Relaxed surfaces of LaAuGe2Al4 (R-3m)

Miller indices refer to the conventional cell with roughly a = 4.2 Å, c = 31.8 Å. A slab's termination, or an adsorbate's site, needn't be the most stable one. Unless it was free, the lattice is the bulk crystal's, which may come from another functional.

A (10-14) slab (16 Al, 4 Au, 8 Ge and 4 La atoms), relaxed in r2SCAN:
32
Lattice="4.2455 0 0 0 11.7411 0 0 0 27.8189" pbc="T T F"
Al 0 5.094 8.083
Al 2.123 1.516 8.308
Ge 2.123 6.428 8.494
Au 0 2.737 8.876
La 0 8.614 8.953
Ge 2.123 10.857 9.087
Al 2.123 4.017 9.685
Al 0 0.348 9.964
Al 2.123 6.645 11.121
Al 0 3.079 11.432
Ge 0 7.93 11.891
Au 2.123 4.317 12.24
La 2.123 10.222 12.228
Ge 0 0.716 12.568
Al 0 5.553 13.032
Al 2.123 1.99 13.34
Al 0 8.216 14.479
Al 2.123 4.653 14.787
Ge 2.123 9.49 15.251
Au 0 5.889 15.579
La 0 11.725 15.59
Ge 2.123 2.276 15.928
Al 2.123 7.127 16.386
Al 0 3.561 16.698
Al 2.123 9.858 17.855
Al 0 6.189 18.134
Ge 0 11.09 18.732
La 2.123 1.592 18.866
Au 2.123 7.469 18.943
Ge 0 3.778 19.325
Al 0 8.69 19.511
Al 2.123 5.112 19.736

A (0001) slab (4 Al, 1 Au, 2 Ge and 1 La atoms), relaxed in r2SCAN with the first 3 atoms held:
8
Lattice="4.2455 0 0 -2.1227 3.6767 0 0 0 24.5102" pbc="T T F"
Al 0 2.451 11.186
Ge 2.123 1.226 12.024
La 0 0 13.938
Al 0 0 7.876
Au 0 2.451 8.59
Al 2.123 1.226 9.356
Ge 0 2.451 16.066
Al 2.123 1.226 16.39

A (11-29) slab (48 Al, 12 Au, 24 Ge and 12 La atoms), relaxed in r2SCAN:
96
Lattice="12.4851 0 0 1.4436 14.6357 0 0 0 26.5763" pbc="T T F"
Ge 10.235 5.211 7.829
Ge 11.066 12.451 7.84
Au 2.945 13.187 8.124
Al 3.179 10.723 8.483
Al 10.67 2.907 8.732
Al 11.449 10.153 8.74
La 7.548 4.197 8.796
La 8.339 11.493 8.787
Al 2.369 4.176 8.898
Al 12.355 5.043 9.151
Al 4.463 5.847 9.209
Al 13.228 12.279 9.151
Al 5.253 13.061 9.177
Ge 4.61 3.236 9.517
Ge 5.4 10.49 9.547
Ge 8.769 1.532 9.647
Au 1.265 9.634 9.647
Au 0.509 2.542 9.682
Ge 9.505 8.85 9.677
Al 1.773 7.098 9.875
Al 0.932 0.067 10.031
Al 9.997 6.335 10.127
Al 10.766 13.645 10.098
La 5.977 0.654 10.518
La 6.725 7.93 10.532
Al 2.749 2.193 10.987
Al 3.486 9.495 11.026
Al 11.065 1.375 11.051
Al 11.809 8.646 11.053
Au 13.003 13.531 11.449
Ge 4.604 14.312 11.407
Ge 8.096 5.326 11.537
Au 12.267 6.188 11.472
Ge 3.898 7.001 11.465
Ge 8.831 12.676 11.523
Al 13.426 10.997 11.828
Al 8.571 2.794 11.937
Al 12.671 3.69 11.934
Al 9.308 10.146 11.929
La 5.255 4.404 12.379
La 6.001 11.73 12.384
Al 1.976 5.988 12.805
Al 11.086 12.477 12.847
Al 2.699 13.307 12.794
Al 10.338 5.137 12.866
Ge 6.634 1.775 13.316
Au 10.769 2.615 13.31
Ge 2.446 3.471 13.274
Ge 7.366 9.108 13.302
Au 11.528 9.964 13.266
Ge 3.178 10.804 13.26
Al 11.211 0.102 13.73
Al 11.959 7.442 13.71
Al 7.836 6.591 13.771
Al 8.557 13.907 13.783
La 3.812 0.849 14.193
La 4.557 8.175 14.197
Al 0.504 2.433 14.647
Al 9.626 8.888 14.642
Al 1.241 9.785 14.64
Al 8.871 1.581 14.748
Ge 1.716 7.253 15.039
Ge 5.914 5.578 15.111
Au 10.03 6.391 15.104
Au 10.738 13.683 15.127
Ge 2.425 14.539 15.053
Ge 6.652 12.902 15.169
Al 10.488 3.933 15.523
Al 11.232 11.204 15.525
Al 6.326 3.084 15.55
Al 7.063 10.386 15.59
La 3.087 4.649 16.044
La 3.835 11.924 16.059
Al 12.3 6.243 16.449
Al 8.88 12.512 16.546
Al 12.975 13.57 16.479
Al 8.039 5.481 16.702
Au 8.547 2.945 16.929
Ge 12.792 3.729 16.9
Au 9.303 10.037 16.894
Ge 13.529 11.047 16.929
Ge 4.412 2.088 17.029
Ge 5.202 9.342 17.06
Al 9.069 0.3 17.426
Al 5.349 6.732 17.367
Al 9.942 7.536 17.425
Al 6.003 14.153 17.4
Al 7.443 8.403 17.678
La 1.473 1.085 17.789
Al 10.849 2.426 17.836
La 2.264 8.382 17.781
Al 11.627 9.671 17.844
Al 6.634 1.856 18.093
Au 8.31 14.027 18.453
Ge 11.231 0.128 18.737
Ge 12.062 7.367 18.747

A (1 1 -2 12) slab (28 Al, 7 Au, 14 Ge and 7 La atoms), relaxed in r2SCAN:
56
Lattice="7.3534 0 0 2.4511 13.6352 0 0 0 26.5815" pbc="T T F"
Ge 1.186 3.217 7.771
Al 5.293 8.812 8.158
La 2.424 0.502 8.391
Al 3.555 10.856 8.356
Au 7.454 7.488 8.465
Al 3.397 3.702 8.789
Al 2.636 7.955 8.781
Ge 6.094 11.298 8.767
Al 1.168 5.306 9.267
Ge 4.965 1.848 9.442
La 8.553 12.709 9.949
Al 7.432 2.569 9.974
Au 3.669 5.917 9.977
Al 7.384 9.505 10.006
Al 6.102 6.498 10.365
Ge 2.462 9.922 10.533
Al 4.933 3.942 11.114
Ge 1.231 0.572 11.168
Al 3.701 1.245 11.645
Au 7.362 4.607 11.613
Al 3.646 7.913 11.609
La 4.9 11.397 11.646
Al 2.451 5.22 12.105
Ge 6.133 8.551 12.056
Al 1.215 2.632 12.779
Ge 7.378 12.912 12.785
Al 7.344 6.616 13.237
Au 3.677 3.268 13.291
La 8.579 10.086 13.291
Al 2.461 13.556 13.344
Al 6.138 3.904 13.802
Ge 2.427 7.261 13.796
Al 4.902 1.317 14.476
Ge 3.672 11.621 14.526
Al 3.653 5.291 14.937
La 4.904 8.775 14.936
Au 7.344 1.93 14.969
Al 6.158 12.259 14.973
Ge 6.122 5.964 15.413
Al 2.42 2.595 15.467
Ge 7.343 10.25 16.049
Al 1.251 0.039 16.217
Au 3.685 0.619 16.605
Al 7.275 3.968 16.607
La 8.605 7.463 16.632
Al 2.42 10.667 16.575
Ge 2.388 4.689 17.14
Al 6.185 1.231 17.314
Al 3.956 2.834 17.792
Ge 3.71 8.874 17.814
Al 7.169 12.217 17.801
Au 2.351 12.684 18.117
La 4.929 6.035 18.191
Al 6.25 9.316 18.226
Al 4.512 11.36 18.423
Ge 6.168 3.32 18.811

A (10-17) slab (16 Al, 4 Au, 8 Ge and 4 La atoms), relaxed in r2SCAN with the first 13 atoms held:
32
Lattice="4.2455 0 0 -2.1227 13.6902 0 0 0 26.3768" pbc="T T F"
Au 2.123 10.167 11.149
Al 0 11.546 11.613
Ge 0 6.734 12.337
Al 2.123 0.793 12.396
La 2.123 4.474 12.582
Ge 0 2.215 12.826
Al 2.123 8.155 12.767
Al 2.123 11.093 13.55
Au 0 12.471 14.014
Al 0 0.16 14.478
Ge 2.123 9.038 15.203
Al 0 3.097 15.262
La 0 6.778 15.447
Al 2.122 6.592 8.118
Au 0 7.941 8.375
Al 2.123 9.482 8.605
Ge 2.123 4.371 9.371
Al 2.122 12.124 9.469
La 0 2.071 9.777
Al 0 5.769 9.907
Ge -0.001 13.552 9.874
Al 0 8.815 10.699
Ge 2.122 4.555 15.574
Al 0 10.466 15.667
Al 0 13.436 16.443
Au 0 1.151 16.925
Al 2.123 2.594 17.471
Al 2.123 5.347 18.037
Ge 0 11.247 18.151
Al 2.123 12.641 18.156
La 2.123 8.877 18.311
Ge 0 6.702 18.528

A (01-15) slab (32 Al, 8 Au, 16 Ge and 8 La atoms), relaxed in r2SCAN:
64
Lattice="8.4909 0 0 2.1227 12.3034 0 0 0 28.3928" pbc="T T F"
Ge 4.242 9.669 8.197
Ge 8.492 9.671 8.216
Au 6.366 1.785 8.313
Al 2.122 4.069 9.07
Al 6.367 4.181 9.126
Al 3.96 1.798 9.269
Al 8.771 1.802 9.275
La 4.233 6.895 9.367
La 8.504 6.881 9.374
Al 4.244 11.785 9.475
Al 8.491 11.799 9.471
Al 2.134 9.78 9.705
Al 6.355 9.771 9.701
Ge 4.227 3.995 10.652
Ge 8.509 4 10.655
Au 2.146 12.107 10.983
Au 6.344 12.101 10.98
Ge 6.369 7.842 11.432
Ge 2.121 7.859 11.442
Al 4.251 2.028 12.284
Al 8.485 2.032 12.288
Al 8.489 12.146 12.437
Al 4.247 12.156 12.484
La 2.127 5.017 12.623
La 6.364 4.989 12.618
Al 6.373 10.144 12.693
Al 2.118 10.152 12.698
Al 8.486 7.945 12.922
Al 4.249 7.956 12.928
Ge 2.126 2.116 13.765
Ge 6.364 2.102 13.766
Au 4.249 10.219 14.199
Au 8.488 10.211 14.193
Ge 4.25 6.024 14.626
Ge 8.488 6.01 14.628
Al 2.127 0.181 15.471
Al 6.364 0.169 15.465
Al 2.128 10.277 15.694
Al 6.363 10.286 15.7
La 4.25 3.137 15.775
La 8.486 3.109 15.77
Al 8.49 8.273 15.908
Al 4.248 8.283 15.956
Al 2.128 6.094 16.105
Al 6.363 6.098 16.109
Ge 4.245 0.284 16.961
Ge 8.493 0.267 16.951
Au 2.1 8.322 17.409
Au 6.392 8.328 17.413
Ge 2.104 4.126 17.737
Ge 6.387 4.131 17.741
Al 2.112 10.649 18.688
Al 6.382 10.659 18.692
Al 4.246 8.63 18.922
Al 8.493 8.644 18.917
La 2.11 1.245 19.018
La 6.38 1.231 19.025
Al 1.842 6.324 19.118
Al 6.654 6.328 19.124
Al 4.246 3.945 19.267
Al 8.492 4.056 19.323
Au 4.247 6.341 20.08
Ge 4.244 10.758 20.177
Ge 8.495 10.76 20.195

A (1 0 -1 10) slab (20 Al, 5 Au, 10 Ge and 5 La atoms), relaxed in r2SCAN:
40
Lattice="4.2455 0 0 0 16.2488 0 0 0 26.5743" pbc="T T F"
Ge 0 15.365 7.859
Al 2.123 0.516 8.075
Al 2.123 3.29 8.147
Au 0 4.816 8.459
La 2.123 13.291 8.459
Al 2.123 6.225 8.619
Ge 0 10.994 8.997
Al 2.123 9.62 9.098
Ge 2.123 1.747 10.35
Al 0 3.189 10.405
Al 0 6.295 10.561
Au 2.123 7.735 10.773
La 0 15.882 10.916
Al 0 9.229 11.046
Al 0 12.209 11.332
Ge 2.123 13.677 11.556
Ge 0 4.588 12.562
Al 2.123 6.035 12.766
Al 2.123 9.056 13.047
La 2.123 2.383 13.287
Au 0 10.507 13.287
Al 2.123 11.959 13.528
Al 2.123 14.98 13.808
Ge 0 0.178 14.012
Ge 2.123 7.338 15.018
Al 0 8.806 15.243
Al 0 11.786 15.529
La 0 5.133 15.659
Au 2.123 13.28 15.801
Al 0 14.72 16.013
Al 0 1.577 16.17
Ge 2.123 3.019 16.225
Al 2.123 11.395 17.476
Ge 0 10.021 17.578
Al 2.123 14.79 17.955
La 2.123 7.724 18.116
Au 0 16.199 18.115
Al 2.123 1.476 18.427
Al 2.123 4.25 18.5
Ge 0 5.65 18.715

A (2 1 -3 10) slab (36 Al, 9 Au, 18 Ge and 9 La atoms), relaxed in r2SCAN with the first 30 atoms held:
72
Lattice="11.2325 0 0 1.6046 11.631 0 0 0 26.9787" pbc="T T F"
Ge 1.605 10.804 11.419
Al 2.407 0.126 11.511
Al 7.221 2.145 11.644
Au 9.628 3.048 11.757
La 10.43 8.864 11.757
Al 0.802 3.952 11.87
Al 5.616 5.97 12.003
Ge 8.023 6.923 12.094
Ge 8.826 11.357 12.694
Al 9.628 0.68 12.785
Al 3.209 2.698 12.919
Au 5.616 3.602 13.032
La 6.419 9.417 13.032
Al 8.023 4.505 13.144
Al 1.605 6.524 13.278
Ge 4.012 7.477 13.369
Ge 3.209 0.28 13.969
Al 5.616 1.233 14.06
Al 10.43 3.252 14.193
Au 1.605 4.155 14.306
La 2.407 9.971 14.306
Al 4.012 5.058 14.419
Al 8.826 7.077 14.553
Ge 11.232 8.03 14.644
Ge 10.43 0.833 15.244
Al 1.605 1.787 15.335
Al 6.419 3.805 15.468
Au 8.826 4.709 15.581
La 9.628 10.524 15.581
Al 11.232 5.612 15.694
Al 11.257 3.747 7.765
Au 10.508 1.314 8.088
La 11.264 7.124 8.077
Al 8.186 0.324 8.177
Ge 8.95 5.263 8.212
Al 6.572 4.335 8.495
Ge 9.583 9.572 8.814
Al 12.113 10.42 8.863
Au 6.487 1.913 9.184
La 7.223 7.663 9.241
Al 4.125 1.003 9.3
Al 8.888 2.909 9.286
Al 2.249 4.796 9.377
Ge 4.745 5.838 9.457
Ge 5.571 10.237 10.053
Al 7.999 11.097 10.233
Al 11.3 1.567 10.431
Au 2.426 2.488 10.47
Al 4.8 3.465 10.549
La 3.194 8.303 10.468
Al 9.607 5.436 10.712
Ge 12.025 6.369 10.851
Al 4.858 7.716 15.825
Ge 7.249 8.592 15.961
Ge 6.462 1.376 16.544
Al 8.884 2.349 16.673
Al 2.443 4.347 16.77
La 5.649 11.132 16.823
Au 4.849 5.323 16.864
Al 7.244 6.251 16.997
Al 12.108 8.353 17.106
Ge 3.295 9.22 17.267
Al 4.76 2.916 17.57
Ge 2.441 1.89 17.812
Al 3.144 6.825 18.007
Al 9.507 4.906 18.109
Au 12.018 5.883 18.063
La 11.107 0.127 18.173
Ge 10.498 9.774 18.497
Al 0.596 3.426 18.648
Al 9.997 7.449 18.652
Ge 9.532 2.589 19.134

A (10-11) slab (24 Al, 6 Au, 12 Ge and 6 La atoms), relaxed in r2SCAN:
48
Lattice="4.2455 0 0 0 21.4779 0 0 0 26.598" pbc="T T F"
La 0 21.365 8.132
Ge 0 12.937 8.546
Al 2.123 4.452 8.752
Al 0 15.36 8.765
Ge 2.123 1.916 8.856
Al 2.123 19.072 9.345
Al 0 7.922 9.516
Au 0 5.435 9.651
Au 2.123 16.504 9.664
Al 2.123 13.815 9.792
Al 0 2.855 10.079
Ge 2.123 9.083 10.255
Ge 0 19.97 10.673
Al 2.123 6.456 10.784
Al 0 17.415 10.778
La 0 11.225 11.056
La 2.123 0.447 11.711
Al 2.123 15.802 12.129
Al 0 5.014 12.208
Ge 2.123 13.206 12.315
Ge 0 2.439 12.708
Al 2.123 8.539 12.829
Al 0 19.34 13.139
Au 2.123 5.999 13.299
Au 0 16.738 13.299
Al 0 14.136 13.459
Al 2.123 3.459 13.769
Ge 0 9.559 13.89
Ge 2.123 20.27 14.283
Al 0 6.984 14.39
Al 2.123 17.674 14.469
La 2.123 11.551 14.887
La 0 0.772 15.542
Al 2.123 5.542 15.814
Al 0 16.061 15.82
Ge 0 13.506 15.925
Ge 2.123 2.915 16.343
Al 0 9.143 16.519
Al 2.123 19.66 16.806
Au 0 6.563 16.947
Au 2.123 16.972 16.934
Al 0 4.075 17.082
Al 2.123 14.404 17.253
Ge 2.123 10.082 17.742
Al 2.123 7.545 17.846
Al 0 18.115 17.833
Ge 0 20.539 18.052
La 0 12.111 18.466

A (01-15) slab (16 Al, 4 Au, 8 Ge and 4 La atoms), relaxed in r2SCAN with the first 13 atoms held:
32
Lattice="4.2455 0 0 2.1227 12.3034 0 0 0 27.9709" pbc="T T F"
Al 4.245 1.982 12.294
Al 4.245 12.115 12.461
La 2.123 4.979 12.602
Al 2.123 10.145 12.743
Al 4.245 7.975 12.91
Ge 2.123 2.098 13.774
Au 4.245 10.215 14.196
Ge 4.245 6.028 14.618
Al 2.123 0.15 15.483
Al 2.123 10.284 15.649
La 4.245 3.147 15.791
Al 4.245 8.314 15.932
Al 2.123 6.144 16.099
Au 2.122 1.805 8.077
Ge 4.245 9.676 8.184
Al 2.123 4.178 9.065
Al 4.245 1.725 9.336
La 4.245 6.922 9.367
Al 4.245 11.813 9.45
Al 2.121 9.783 9.689
Ge 4.246 3.963 10.61
Au 2.123 12.065 10.999
Ge 2.122 7.853 11.429
Ge 4.246 0.289 16.948
Au 2.123 8.348 17.429
Ge 2.123 4.155 17.72
Al 2.123 10.686 18.675
Al 4.246 8.634 18.916
La 2.122 1.252 19.014
Al 2.122 6.316 19.01
Al 4.246 4.161 19.328
Ge 4.246 10.767 20.165

A (01-18) slab (16 Al, 4 Au, 8 Ge and 4 La atoms), relaxed in r2SCAN:
32
Lattice="4.2455 0 0 0 14.4897 0 0 0 26.3104" pbc="T T F"
Al 2.133 6.88 8.183
Ge 0.01 12.553 8.562
Al 2.133 4.264 8.674
La 0.01 9.579 9.04
Au 0.01 2.569 9.246
Ge 0.01 6.66 9.701
Al 2.133 12.334 9.985
Al 0.01 14.486 10.142
Al 2.133 1.922 10.428
Al 0.01 4.46 10.898
Ge 2.133 10.075 11.243
La 2.133 7.051 11.789
Au 2.133 14.266 11.772
Ge 2.133 3.893 12.204
Al 0.01 9.866 12.704
Al 2.133 12.003 13.023
Al 0.01 14.036 13.206
Al 2.133 1.683 13.525
Ge 0.01 7.656 14.025
La 0.01 4.498 14.44
Au 0.01 11.772 14.457
Ge 0.01 1.474 14.985
Al 2.133 7.089 15.331
Al 0.01 9.627 15.801
Al 2.133 11.553 16.087
Al 0.01 13.705 16.244
Ge 2.133 4.889 16.528
Au 2.133 8.98 16.983
La 2.133 1.97 17.188
Al 0.01 7.285 17.555
Ge 2.133 13.485 17.667
Al 0.01 4.669 18.045
